Relaxed crystal structures

BaAl2Ge2 (I4/mmm), relaxed in PBE:
{"group": "I4/mmm", "cell": {"a": 4.253, "c": 13.16}, "sites": [["Ba", "2a", 0, 0, 0], ["Al", "4d", 0, 0.5, 0.25], ["Ge", "4e", 0, 0, 0.366]]}

LaAl2Ge2 (I4/mmm), relaxed in PBE:
{"group": "I4/mmm", "cell": {"a": 4.159, "c": 12.044}, "sites": [["La", "2a", 0, 0, 0], ["Al", "4d", 0, 0.5, 0.25], ["Ge", "4e", 0, 0, 0.382]]}

LaAl2Ge2 (P-3m1), relaxed in PBE:
{"group": "P-3m1", "cell": {"a": 4.331, "c": 7.021}, "sites": [["La", "1a", 0, 0, 0], ["Al", "2d", "1/3", "2/3", 0.3613], ["Ge", "2d", "1/3", "2/3", 0.7296]]}

LaAl3Ge (I4mm), relaxed in PBE:
{"group": "I4mm", "cell": {"a": 4.302, "c": 11.338}, "sites": [["La", "2a", 0, 0, 0], ["Al", "4b", 0, 0.5, 0.2496], ["Ge", "2a", 0, 0, 0.3898], ["Al", "2a", 0, 0, 0.618]]}

LaAl3Ge (P4/mmm), relaxed in PBE:
{"group": "P4/mmm", "cell": {"a": 4.304, "c": 11.368}, "sites": [["La", "1a", 0, 0, 0], ["La", "1d", 0.5, 0.5, 0.5], ["Al", "4i", 0, 0.5, 0.2529], ["Ge", "2h", 0.5, 0.5, 0.1169], ["Al", "2g", 0, 0, 0.3856]]}

La2AlGe (Amm2), relaxed in PBE:
{"group": "Amm2", "cell": {"a": 4.18, "b": 4.602, "c": 11.657}, "sites": [["La", "2a", 0, 0, 0.142], ["Ge", "2a", 0, 0, 0.4271], ["La", "2b", 0.5, 0, 0.857], ["Al", "2b", 0.5, 0, 0.5654]]}

Y2AlGe (Amm2), relaxed in PBE:
{"group": "Amm2", "cell": {"a": 4.022, "b": 4.364, "c": 10.907}, "sites": [["Y", "2a", 0, 0, 0.146], ["Ge", "2a", 0, 0, 0.4268], ["Y", "2b", 0.5, 0, 0.8644], ["Al", "2b", 0.5, 0, 0.5798]]}

La2AlGe (Pmmn), relaxed in PBE:
{"group": "Pmmn", "origin": 1, "cell": {"a": 4.181, "b": 4.603, "c": 11.672}, "sites": [["La", "2a", 0, 0, 0.8931], ["Ge", "2a", 0, 0, 0.1753], ["La", "2b", 0, 0.5, 0.3926], ["Al", "2b", 0, 0.5, 0.6864]]}

La2AlGe (I-4m2), relaxed in PBE:
{"group": "I-4m2", "cell": {"a": 4.361, "c": 23.505}, "sites": [["La", "4f", 0, 0.5, 0.0526], ["Ge", "4f", 0, 0.5, 0.911], ["Al", "4e", 0, 0, 0.1568], ["La", "4e", 0, 0, 0.3026]]}
